Relaxed structures from a DFT study of interstitial H near the interface of GeO2 on Ge(001)

They can include metastable forms and reference structures, such as a clean host or a free molecule. Learned potentials proposed many of the starting structures, and made any amorphous part.

A periodic cell (Ge124H7O63, charge -1), relaxed in HSE06:
194
Lattice="11.3532 0 0 0 11.3532 0 0.4811 -0.3806 28.5721" pbc="T T T"
O 5.011 4.836 0.143
H 4.324 9.307 0.077
O 5.801 0.554 0.568
O 8.58 8.235 0.819
O 3.16 2.825 0.855
H 11.153 5.426 1.028
Ge 7.203 1.355 1.323
Ge 2.029 7.43 1.302
Ge 9.764 9.474 1.341
Ge 1.97 1.649 1.464
Ge 4.278 4.025 1.535
Ge 10.187 4.361 1.548
Ge 3.856 9.171 1.51
Ge 7.454 7.114 1.674
Ge 0.192 8.387 2.675
Ge 3.044 11.176 2.734
Ge 8.596 11.188 2.665
Ge 0.176 2.745 2.772
Ge 5.911 2.774 2.844
Ge 2.94 5.631 2.762
Ge 5.731 8.352 2.872
Ge 8.739 5.591 3.042
Ge 10.063 1.258 4.1
Ge 4.487 1.249 4.179
Ge 1.55 4.193 4.207
Ge 1.517 9.868 4.168
Ge 7.182 9.859 4.185
Ge 7.257 4.156 4.328
Ge 4.393 6.901 4.288
Ge 10.215 7.039 4.286
Ge 3.019 2.721 5.546
Ge 8.708 2.681 5.617
Ge 2.96 8.413 5.594
Ge 8.675 8.459 5.577
Ge 0.099 11.246 5.599
Ge 5.81 5.536 5.721
Ge 0.202 5.574 5.701
Ge 5.852 11.248 5.679
Ge 1.56 1.323 6.965
Ge 10.101 4.131 7.046
Ge 7.272 7.024 7.007
Ge 4.396 9.812 7.032
Ge 7.282 1.306 7.077
Ge 4.398 4.089 7.08
Ge 1.607 6.997 7.09
Ge 10.06 9.841 7.063
Ge 2.964 -0.095 8.391
Ge 0.182 2.717 8.449
Ge 8.663 5.583 8.408
Ge 5.845 8.407 8.449
Ge 8.674 -0.105 8.517
Ge 5.845 2.704 8.486
Ge 3.01 5.553 8.495
Ge 11.494 8.403 8.461
Ge 4.38 1.274 9.848
Ge 7.274 4.18 9.842
Ge 1.587 9.83 9.835
Ge 10.15 1.294 9.902
Ge 1.577 4.127 9.905
Ge 4.451 6.982 9.891
Ge 10.069 6.97 9.867
Ge 7.255 9.798 9.913
Ge 8.758 2.805 11.227
Ge 3.022 2.705 11.309
Ge 5.85 5.542 11.298
Ge 11.496 5.561 11.279
Ge 3.011 8.427 11.255
Ge 8.691 8.389 11.322
Ge 0.195 11.19 11.298
Ge 5.746 11.17 11.266
H 5.894 2.683 11.417
Ge 6.901 1.68 12.311
Ge 1.591 6.995 12.631
Ge 1.618 1.251 12.717
Ge 4.436 4.135 12.741
Ge 7.227 6.974 12.721
Ge 10.114 9.821 12.746
Ge 10.124 4.154 12.751
Ge 4.375 9.802 12.779
Ge 8.524 0.075 13.679
Ge 11.564 2.667 14.1
Ge 2.966 5.606 14.059
Ge 8.669 5.593 14.143
Ge 0.24 8.364 14.112
Ge 5.823 2.738 14.223
Ge 5.796 8.371 14.168
Ge 2.99 -0.123 14.266
Ge 7.351 9.926 15.231
Ge 9.995 1.209 15.296
Ge 1.624 4.132 15.473
Ge 10.165 6.963 15.54
Ge 7.268 4.175 15.588
Ge 4.259 7.019 15.608
Ge 4.497 1.25 15.681
Ge 1.544 9.77 15.706
Ge 9.157 8.964 16.521
Ge 10.874 10.778 16.679
Ge 8.965 2.863 16.763
Ge 3.315 3.04 16.911
Ge 11.338 5.264 16.867
Ge 5.628 5.458 16.875
Ge 6.045 11.114 16.874
O 10.125 4.06 17.309
Ge 2.947 8.408 17.266
O 4.498 4.234 17.504
H 6.903 0.618 17.805
O 8.411 8.81 18.139
H 0.581 5.654 18.201
O 6.369 6.41 18.187
O 10.848 0.148 18.32
O 8.473 2.15 18.32
O 2.502 2.502 18.394
Ge 4.714 9.718 18.364
O 2.097 7.442 18.572
O 3.986 11.074 19.248
O 10.679 7.505 19.338
O 6.769 3.9 19.569
Ge 9.196 8.41 19.633
O 5.506 8.727 19.616
Ge 6.364 7.218 19.731
O 1.112 9.725 19.71
Ge 8.268 3.007 19.808
Ge 0.961 7.993 19.788
Ge 11.09 10.791 19.877
Ge 2.628 2.969 20.06
O 9.659 3.979 20.185
O 3.877 4.16 20.286
O 7.964 7.482 20.424
O 1.156 3.76 20.526
O 9.713 9.865 20.462
Ge 5.532 4.41 20.708
Ge 3.999 0.224 20.898
O 5.67 6.131 20.931
O 11.527 0.706 20.956
O 2.913 1.569 21.054
O 8.049 1.908 21.144
Ge 10.971 3.873 21.32
O 5.616 0.694 21.351
O 1.232 7.547 21.456
O 3.529 10.239 21.901
Ge 6.591 1.917 22.102
O 10.896 5.386 22.138
O 5.899 3.522 22.169
Ge 11.274 1.069 22.638
O 10.694 2.706 22.577
O 5.688 8.403 22.588
Ge 0.423 6.72 22.772
Ge 4.439 9.501 23.18
O 10.134 -0.064 23.254
O 3.412 2.881 23.646
O 10.445 7.539 23.611
O 1.324 0.999 23.675
O 6.992 1.536 23.738
O 7.701 6.41 23.706
Ge 6.114 7.163 23.768
O 1.709 6.278 23.872
H 3.911 3.602 24.04
O 4.666 6.145 23.965
O 3.249 8.631 24.11
O 5.061 10.813 24.147
Ge 3.185 6.946 24.548
Ge 6.582 0.114 24.643
Ge 2.107 2.251 24.602
Ge 9.235 6.713 24.599
O 7.946 10.381 24.607
Ge 9.551 -0.284 24.888
O 0.976 3.537 24.903
O 10.034 5.248 25.125
O 6.037 8.21 25.176
O 10.451 9.783 25.621
H 9.537 0.995 25.701
O 2.795 1.533 26.034
Ge 11.23 4.312 25.992
O 8.723 7.617 26.016
O 6.431 0.667 26.291
O 3.075 6.707 26.275
Ge 7.091 8 26.531
O 1.68 10.232 26.475
O 10.375 3.02 26.811
O 0.488 7.755 26.941
Ge 11.535 9.462 26.919
Ge 2.66 0.167 27.089
O 0.849 5.123 27.204
O 6.405 6.6 27.298
Ge 1.745 6.63 27.438
O 4.201 10.778 27.443
O 6.894 9.448 27.483
Ge 5.937 10.931 27.55
O 8.112 4.34 27.689
Ge 9.357 3.223 28.234
O 1.8 0.654 28.523
Ge 6.95 5.41 28.46
O 10.841 9.915 28.457
O 8.616 1.655 28.551

A periodic cell (Ge124H7O63, net moment 1 μB), relaxed in HSE06:
194
Lattice="11.3532 0 0 0 11.3532 0 0.4811 -0.3806 28.5721" pbc="T T T"
O 5.001 4.844 0.141
H 4.328 9.292 0.075
O 5.803 0.547 0.575
O 3.156 2.825 0.844
O 8.576 8.233 0.813
H 11.15 5.429 1.035
Ge 7.204 1.349 1.324
Ge 2.025 7.423 1.297
Ge 9.761 9.47 1.326
Ge 1.968 1.648 1.45
Ge 4.273 4.023 1.525
Ge 10.182 4.359 1.541
Ge 3.853 9.161 1.506
Ge 7.451 7.109 1.66
Ge 0.187 8.386 2.664
Ge 3.044 11.175 2.718
Ge 8.597 11.179 2.663
Ge 0.177 2.743 2.76
Ge 5.904 2.773 2.835
Ge 2.935 5.625 2.758
Ge 5.73 8.34 2.866
Ge 8.732 5.588 3.033
Ge 10.068 1.256 4.087
Ge 1.512 9.875 4.149
Ge 4.483 1.245 4.17
Ge 1.543 4.189 4.204
Ge 7.18 9.847 4.178
Ge 7.245 4.158 4.318
Ge 4.389 6.893 4.283
Ge 10.209 7.037 4.273
Ge 3.018 2.72 5.54
Ge 8.706 2.683 5.588
Ge 2.953 8.419 5.566
Ge 8.669 8.447 5.575
Ge 0.102 11.247 5.593
Ge 5.798 5.528 5.725
Ge 0.195 5.581 5.693
Ge 5.854 11.246 5.666
Ge 1.562 1.326 6.966
Ge 7.299 1.303 7.05
Ge 10.085 4.134 7.026
Ge 7.262 7.014 7.013
Ge 4.4 9.8 7.01
Ge 10.061 9.837 7.047
Ge 4.384 4.082 7.09
Ge 1.609 7.011 7.066
Ge 0.153 2.718 8.426
Ge 8.652 5.57 8.418
Ge 5.832 8.4 8.448
Ge 11.489 8.399 8.442
Ge 2.954 11.224 8.377
Ge 8.675 -0.11 8.493
Ge 5.849 2.677 8.464
Ge 2.988 5.564 8.484
Ge 4.414 1.209 9.814
Ge 7.242 4.164 9.849
Ge 1.575 9.818 9.831
Ge 10.118 1.312 9.883
Ge 1.499 4.177 9.863
Ge 4.442 6.97 9.892
Ge 10.053 6.985 9.859
Ge 7.236 9.82 9.893
H 4.169 3.777 10.13
Ge 3.167 2.902 11.147
Ge 8.703 2.79 11.243
Ge 0.218 -0.107 11.269
Ge 5.783 -0.146 11.301
Ge 5.855 5.556 11.324
Ge 11.46 5.587 11.287
Ge 3.021 8.436 11.257
Ge 8.675 8.413 11.3
Ge 7.199 1.399 12.567
Ge 1.59 7.008 12.632
Ge 1.684 1.283 12.679
Ge 10.097 4.164 12.745
Ge 7.255 6.987 12.724
Ge 10.148 9.83 12.681
Ge 4.451 4.196 12.82
Ge 4.384 9.819 12.78
Ge 8.637 -0.017 13.88
Ge 0.253 2.706 14.05
Ge 2.961 5.634 14.119
Ge 0.243 8.395 14.116
Ge 5.867 2.711 14.166
Ge 8.686 5.611 14.161
Ge 5.798 8.37 14.154
Ge 3.003 -0.11 14.267
Ge 10.094 1.265 15.348
Ge 7.328 9.878 15.307
Ge 1.631 4.124 15.5
Ge 10.196 6.975 15.55
Ge 7.273 4.17 15.565
Ge 4.287 7.041 15.636
Ge 4.528 1.258 15.659
Ge 1.566 9.777 15.719
Ge 9.185 8.958 16.553
Ge 10.905 10.78 16.709
Ge 8.971 2.896 16.778
Ge 6.04 -0.222 16.906
Ge 3.342 3.033 16.913
Ge 11.358 5.277 16.888
Ge 5.65 5.456 16.878
O 10.096 4.124 17.317
Ge 2.961 8.414 17.289
O 4.504 4.246 17.498
H 6.925 0.634 17.81
H 0.608 5.657 18.22
O 6.404 6.414 18.172
O 8.436 8.821 18.161
O 10.838 0.152 18.339
O 8.48 2.162 18.316
O 2.546 2.466 18.386
Ge 4.718 9.727 18.392
O 2.109 7.438 18.576
O 10.696 7.499 19.335
O 3.988 11.077 19.268
O 6.767 3.896 19.562
O 5.529 8.722 19.611
Ge 6.38 7.208 19.73
Ge 9.215 8.399 19.657
O 1.118 9.726 19.677
Ge 8.268 3.01 19.817
Ge 0.974 7.995 19.797
Ge 11.1 10.787 19.896
Ge 2.633 2.955 20.055
O 9.658 3.982 20.183
O 3.878 4.149 20.276
O 7.977 7.465 20.427
O 1.143 3.742 20.458
O 9.733 9.85 20.487
Ge 5.531 4.402 20.708
Ge 3.999 0.226 20.923
O 5.662 6.126 20.912
O 11.541 0.701 20.967
O 2.904 1.565 21.063
O 8.05 1.904 21.144
Ge 10.985 3.876 21.303
O 5.618 0.702 21.352
O 1.243 7.576 21.468
O 3.535 10.23 21.909
Ge 6.596 1.918 22.112
O 10.93 5.4 22.098
O 5.908 3.524 22.169
Ge 11.284 1.077 22.648
O 10.72 2.719 22.569
O 5.692 8.395 22.589
Ge 0.439 6.724 22.776
Ge 4.447 9.494 23.191
O 10.129 -0.042 23.256
O 3.421 2.881 23.648
O 10.454 7.532 23.609
O 1.334 0.998 23.68
O 6.997 1.538 23.746
O 7.712 6.411 23.707
Ge 6.125 7.163 23.777
O 1.725 6.271 23.869
O 4.68 6.141 23.975
H 3.933 3.587 24.051
O 3.259 8.625 24.124
O 5.069 10.815 24.143
Ge 6.588 0.112 24.65
Ge 2.12 2.248 24.608
Ge 9.245 6.71 24.602
Ge 3.197 6.938 24.555
O 7.953 10.381 24.612
Ge 9.557 -0.283 24.893
O 0.987 3.531 24.912
O 10.047 5.243 25.117
O 6.051 8.219 25.176
O 10.466 9.778 25.606
H 9.546 0.987 25.718
O 2.813 1.524 26.034
Ge 11.235 4.305 25.993
O 8.735 7.614 26.021
O 6.432 0.662 26.299
O 3.077 6.694 26.281
Ge 7.102 8.001 26.532
O 1.69 10.219 26.475
O 10.374 3.013 26.809
O 0.486 7.748 26.946
Ge 11.539 9.457 26.911
Ge 2.667 0.157 27.086
O 0.846 5.116 27.213
O 6.409 6.598 27.287
Ge 1.743 6.621 27.435
O 6.9 9.442 27.494
O 4.204 10.77 27.458
Ge 5.941 10.924 27.554
O 8.103 4.326 27.686
Ge 9.354 3.216 28.228
Ge 6.946 5.406 28.447
O 10.836 9.914 28.447
O 1.797 0.647 28.515
O 8.623 1.646 28.557

A periodic cell (Ge248H13O126, charge +1), relaxed in HSE06:
387
Lattice="11.3532 11.3532 0 -11.3532 11.3532 0 0.4811 -0.3806 28.5721" pbc="T T T"
H -7.024 9.294 0.059
H 4.336 9.296 0.063
O -6.345 16.191 0.137
O 5.013 16.189 0.134
O -5.547 11.896 0.576
O 5.808 11.891 0.577
O -2.767 8.233 0.808
O -8.194 14.18 0.847
O 3.17 14.17 0.836
O -2.771 19.592 0.81
H -0.186 5.435 1.035
H -0.193 16.797 1.035
Ge 2.023 7.421 1.286
Ge -1.582 9.47 1.32
Ge -4.149 12.708 1.313
Ge 7.203 12.708 1.316
Ge 2.02 18.772 1.287
Ge -1.585 20.827 1.325
Ge -9.385 13.002 1.444
Ge 1.975 13 1.439
Ge -1.166 4.367 1.525
Ge -7.495 9.158 1.49
Ge 3.86 9.162 1.493
Ge -7.078 15.381 1.522
Ge 4.277 15.376 1.516
Ge -1.167 15.723 1.525
Ge -3.892 7.108 1.65
Ge -3.897 18.466 1.652
Ge -2.743 11.189 2.649
Ge 0.198 8.383 2.666
Ge -8.304 11.168 2.706
Ge 3.053 11.17 2.711
Ge 8.604 11.19 2.657
Ge 0.181 14.103 2.74
Ge 2.932 16.98 2.746
Ge 0.193 19.736 2.666
Ge 0.17 2.745 2.75
Ge 2.936 5.636 2.754
Ge -5.615 8.349 2.85
Ge -5.444 14.129 2.829
Ge 5.907 14.127 2.833
Ge 5.738 8.355 2.858
Ge -2.612 5.586 3.024
Ge -2.615 16.943 3.023
Ge -9.835 9.873 4.145
Ge 1.522 9.871 4.147
Ge -1.263 12.606 4.067
Ge 10.07 12.612 4.086
Ge 1.54 4.193 4.185
Ge -4.161 9.853 4.158
Ge 7.184 9.862 4.171
Ge -6.861 12.594 4.152
Ge 4.488 12.598 4.161
Ge 1.543 15.543 4.19
Ge -4.095 4.156 4.309
Ge 4.398 6.907 4.272
Ge -1.137 7.031 4.266
Ge -4.096 15.511 4.309
Ge 4.402 18.244 4.258
Ge -1.141 18.386 4.27
Ge -8.333 14.074 5.516
Ge 3.018 14.074 5.53
Ge -2.643 2.681 5.601
Ge -2.677 8.449 5.564
Ge 2.964 8.419 5.581
Ge -5.493 11.242 5.649
Ge 0.116 11.252 5.588
Ge -2.612 14.042 5.57
Ge 2.956 19.748 5.557
Ge -2.681 19.805 5.567
Ge 0.104 22.601 5.59
Ge 0.202 5.575 5.69
Ge 5.852 11.249 5.666
Ge -5.539 16.897 5.707
Ge 0.2 16.93 5.689
Ge 5.813 16.889 5.704
Ge -9.791 12.695 6.949
Ge -1.252 4.132 7.029
Ge -4.079 7.012 7
Ge -6.938 9.775 6.98
Ge -1.282 9.838 7.031
Ge 4.398 9.817 7.02
Ge -4.015 12.64 7.007
Ge 1.57 12.683 6.962
Ge -1.247 15.483 7.032
Ge -4.085 18.374 7.009
Ge -1.295 21.196 7.042
Ge 1.609 7 7.071
Ge 7.284 12.66 7.058
Ge -6.968 15.45 7.05
Ge 4.393 15.45 7.058
Ge 1.609 18.351 7.073
Ge -8.417 11.191 8.329
Ge 0.168 2.715 8.447
Ge -2.686 5.576 8.414
Ge -5.507 8.397 8.442
Ge 0.145 8.409 8.446
Ge 5.843 8.417 8.443
Ge 2.975 11.262 8.397
Ge -5.432 14.084 8.384
Ge 0.186 14.078 8.443
Ge -2.684 16.933 8.41
Ge 0.133 19.756 8.442
Ge 3.02 5.568 8.488
Ge -2.659 11.244 8.494
Ge 8.671 11.247 8.498
Ge 5.842 14.064 8.463
Ge 3.008 16.907 8.483
Ge -6.726 12.405 9.597
Ge -4.101 4.178 9.837
Ge -9.776 9.816 9.837
Ge 1.581 9.839 9.827
Ge 4.388 12.653 9.844
Ge -4.086 15.528 9.847
Ge -1.245 1.319 9.889
Ge 1.508 4.205 9.873
Ge -6.904 6.975 9.877
Ge -1.297 6.995 9.853
Ge 4.445 6.999 9.884
Ge -4.091 9.804 9.884
Ge 7.234 9.828 9.901
Ge -1.22 12.668 9.884
Ge 1.578 15.488 9.896
Ge -1.283 18.328 9.862
H -7.593 13.508 10.486
Ge -2.643 14.141 11.247
Ge 0.178 -0.136 11.269
Ge -2.667 2.792 11.252
Ge 0.1 5.607 11.304
Ge 5.845 5.561 11.292
Ge -8.341 8.42 11.256
Ge -2.687 8.389 11.315
Ge 3.01 8.448 11.262
Ge 8.661 8.392 11.302
Ge -5.528 11.188 11.325
Ge 0.197 11.224 11.285
Ge 5.769 11.243 11.284
Ge 3.015 14.068 11.311
Ge 0.139 16.917 11.282
Ge 5.843 16.899 11.303
Ge 2.776 2.952 11.56
Ge 1.582 7.026 12.642
Ge 7.194 12.746 12.578
Ge -4.146 12.764 12.579
Ge 1.586 18.352 12.639
Ge -1.274 4.168 12.748
Ge -4.128 6.972 12.728
Ge 7.235 6.973 12.73
Ge -1.223 9.811 12.692
Ge 10.13 9.797 12.693
Ge 1.625 12.607 12.723
Ge -1.251 15.516 12.746
Ge 4.42 15.5 12.741
Ge 1.569 1.211 12.779
Ge 4.449 4.226 12.816
Ge -6.994 9.82 12.77
Ge 4.373 9.844 12.768
Ge -2.733 11.323 13.895
Ge 8.621 11.317 13.886
Ge 0.182 2.701 14.115
Ge 2.943 5.653 14.138
Ge 0.227 8.392 14.139
Ge 5.772 8.374 14.145
Ge 0.216 14.04 14.086
Ge 5.846 14.069 14.15
Ge 2.963 16.954 14.093
Ge 0.235 19.728 14.129
Ge -2.695 5.606 14.17
Ge -5.581 8.368 14.154
Ge -5.503 14.065 14.165
Ge -2.682 16.952 14.162
Ge -8.356 11.228 14.303
Ge 2.987 11.241 14.284
Ge -4.057 9.871 15.312
Ge 7.301 9.866 15.309
Ge -1.297 12.615 15.373
Ge 10.033 12.607 15.387
Ge 1.608 4.133 15.509
Ge 1.615 15.476 15.496
Ge -4.111 4.168 15.567
Ge -1.19 6.973 15.557
Ge 4.27 7.062 15.647
Ge -4.099 15.525 15.571
Ge -1.183 18.321 15.557
Ge 4.261 18.382 15.621
Ge 1.546 9.786 15.73
Ge -6.84 12.624 15.669
Ge 4.514 12.622 15.655
Ge 1.542 21.122 15.729
Ge 9.157 8.949 16.563
Ge -2.199 8.956 16.565
Ge -0.473 10.781 16.724
Ge 10.88 10.776 16.725
Ge -2.432 2.89 16.798
Ge -2.414 14.241 16.793
Ge 3.322 3.048 16.925
Ge -0.027 5.276 16.901
Ge 5.634 5.47 16.885
Ge -5.33 11.133 16.912
Ge 6.024 11.136 16.902
Ge 3.325 14.394 16.92
Ge -0.013 16.624 16.893
Ge 5.63 16.818 16.884
O -1.273 4.1 17.305
Ge 2.939 8.424 17.3
O -1.267 15.458 17.307
Ge 2.945 19.753 17.287
O 4.485 4.262 17.5
O 4.482 15.612 17.505
H -4.434 11.989 17.805
H 6.926 11.987 17.796
H 0.573 5.64 18.238
O -4.968 6.425 18.172
O 6.396 6.416 18.177
O -2.937 8.806 18.173
O 8.422 8.8 18.174
H 0.586 16.994 18.229
O -2.901 13.517 18.333
O 8.447 13.518 18.34
O 2.541 2.463 18.393
Ge -6.656 9.727 18.399
Ge 4.706 9.734 18.401
O -0.532 11.502 18.352
O 10.829 11.498 18.352
O 2.538 13.814 18.388
O 2.086 7.436 18.57
O 2.09 18.776 18.564
O -0.673 7.492 19.345
O -7.386 11.077 19.27
O 3.98 11.085 19.273
O -0.668 18.837 19.34
O -5.833 8.731 19.612
O 5.524 8.727 19.61
O -4.602 15.259 19.572
O 6.754 15.269 19.575
Ge -4.99 7.211 19.735
Ge 6.369 7.21 19.737
Ge -2.153 8.39 19.669
O 1.102 9.721 19.678
Ge -2.146 19.738 19.669
O 1.109 21.064 19.666
Ge 0.959 7.99 19.803
Ge -3.103 14.373 19.832
Ge 8.249 14.377 19.838
Ge 0.964 19.334 19.797
Ge -0.268 10.782 19.909
Ge 11.095 10.774 19.907
Ge 2.622 2.956 20.063
Ge 2.617 14.308 20.058
O -1.703 3.986 20.183
O -1.708 15.341 20.183
O 3.863 4.153 20.277
O 3.86 15.503 20.276
O -3.393 7.457 20.437
O 7.965 7.457 20.44
O 1.125 15.097 20.447
O 1.129 3.743 20.452
O -1.635 9.844 20.495
O 9.728 9.837 20.494
Ge -5.84 15.761 20.717
Ge 5.509 15.764 20.717
O -5.722 6.137 20.913
O 5.64 6.133 20.915
Ge -7.366 11.582 20.926
Ge 3.987 11.586 20.93
O 0.193 0.685 20.974
O 0.177 12.05 20.974
O -8.461 12.92 21.069
O 2.886 12.919 21.067
O -3.316 13.269 21.16
O 8.036 13.275 21.166
Ge -0.378 3.877 21.307
O -5.746 12.065 21.345
Ge -0.38 15.233 21.303
O 5.605 12.069 21.355
O 1.239 7.57 21.47
O 1.243 18.922 21.466
O -7.826 10.231 21.91
O 3.528 10.232 21.91
O -0.431 5.398 22.105
Ge -4.775 13.278 22.12
Ge 6.576 13.284 22.126
O -0.433 16.757 22.098
O -5.463 14.885 22.177
O 5.887 14.89 22.179
O -0.639 2.712 22.566
O -5.667 8.401 22.589
O 5.687 8.4 22.586
O -0.641 14.075 22.569
Ge -0.071 1.071 22.651
Ge -0.08 12.433 22.653
Ge 0.433 6.722 22.781
Ge 0.434 18.076 22.778
Ge -6.914 9.495 23.192
Ge 4.442 9.496 23.192
O -1.238 11.317 23.262
O 10.127 11.306 23.26
O 3.42 2.879 23.639
O -0.905 7.535 23.608
O 3.416 14.231 23.637
O -0.902 18.891 23.607
O 1.332 0.996 23.684
O -3.647 6.414 23.703
O 1.324 12.351 23.683
O -3.645 17.767 23.699
Ge -5.233 7.166 23.773
Ge 6.121 7.165 23.77
O -4.374 12.897 23.753
O 6.977 12.903 23.759
O 1.719 6.271 23.874
O 1.719 17.623 23.871
H 3.939 3.58 24.042
O 4.677 6.141 23.97
H 3.934 14.933 24.04
O 4.676 17.495 23.972
O -8.102 8.624 24.123
O 3.253 8.624 24.122
O -6.296 10.818 24.147
O 5.059 10.817 24.148
Ge 2.122 2.25 24.604
Ge -2.115 6.711 24.599
Ge 3.196 6.937 24.552
O -3.412 10.384 24.616
O 7.943 10.388 24.61
Ge 2.118 13.602 24.604
Ge -2.114 18.065 24.596
Ge 3.193 18.29 24.552
Ge -4.776 11.468 24.653
Ge 6.578 11.47 24.654
O 0.989 3.536 24.901
Ge -1.807 11.073 24.898
Ge 9.548 11.074 24.895
O 0.989 14.889 24.904
O -1.311 5.244 25.112
O -1.31 16.598 25.107
O -5.31 8.22 25.175
O 6.045 8.22 25.172
O -0.897 9.779 25.607
O 10.45 9.78 25.616
H -1.818 12.34 25.727
H 9.538 12.346 25.718
Ge -0.119 4.306 25.982
O -2.624 7.611 26.021
O -8.538 12.886 26.033
O 2.813 12.882 26.031
Ge -0.121 15.661 25.981
O -2.624 18.961 26.019
O 3.079 6.693 26.279
O -4.93 12.02 26.301
O 6.427 12.019 26.303
O 3.075 18.046 26.28
Ge -4.256 8.004 26.528
Ge 7.097 8.002 26.526
O -9.668 10.227 26.467
O 1.69 10.221 26.465
O -0.976 3.011 26.798
O -0.98 14.367 26.797
O 0.486 7.75 26.941
Ge 0.187 9.458 26.903
O 0.484 19.107 26.944
Ge 0.185 20.815 26.908
Ge -8.689 11.516 27.079
Ge 2.667 11.512 27.077
O 0.841 5.115 27.207
O 0.836 16.471 27.208
O -4.953 6.606 27.292
O 6.398 6.605 27.288
Ge 1.739 6.619 27.425
Ge 1.736 17.974 27.426
O -4.457 9.444 27.492
O 6.899 9.442 27.49
O -7.155 10.774 27.466
O 4.202 10.771 27.462
Ge -5.417 10.925 27.553
Ge 5.939 10.922 27.554
O -3.242 4.335 27.67
O -3.247 15.691 27.673
Ge -1.997 3.221 28.213
Ge -1.999 14.578 28.213
Ge -4.403 5.407 28.436
O -0.505 9.914 28.445
Ge -4.407 16.763 28.438
O -9.557 12.007 28.511
O 1.799 11.999 28.51
O -2.735 13.011 28.55
O -0.503 21.271 28.452
O 8.619 13.008 28.553
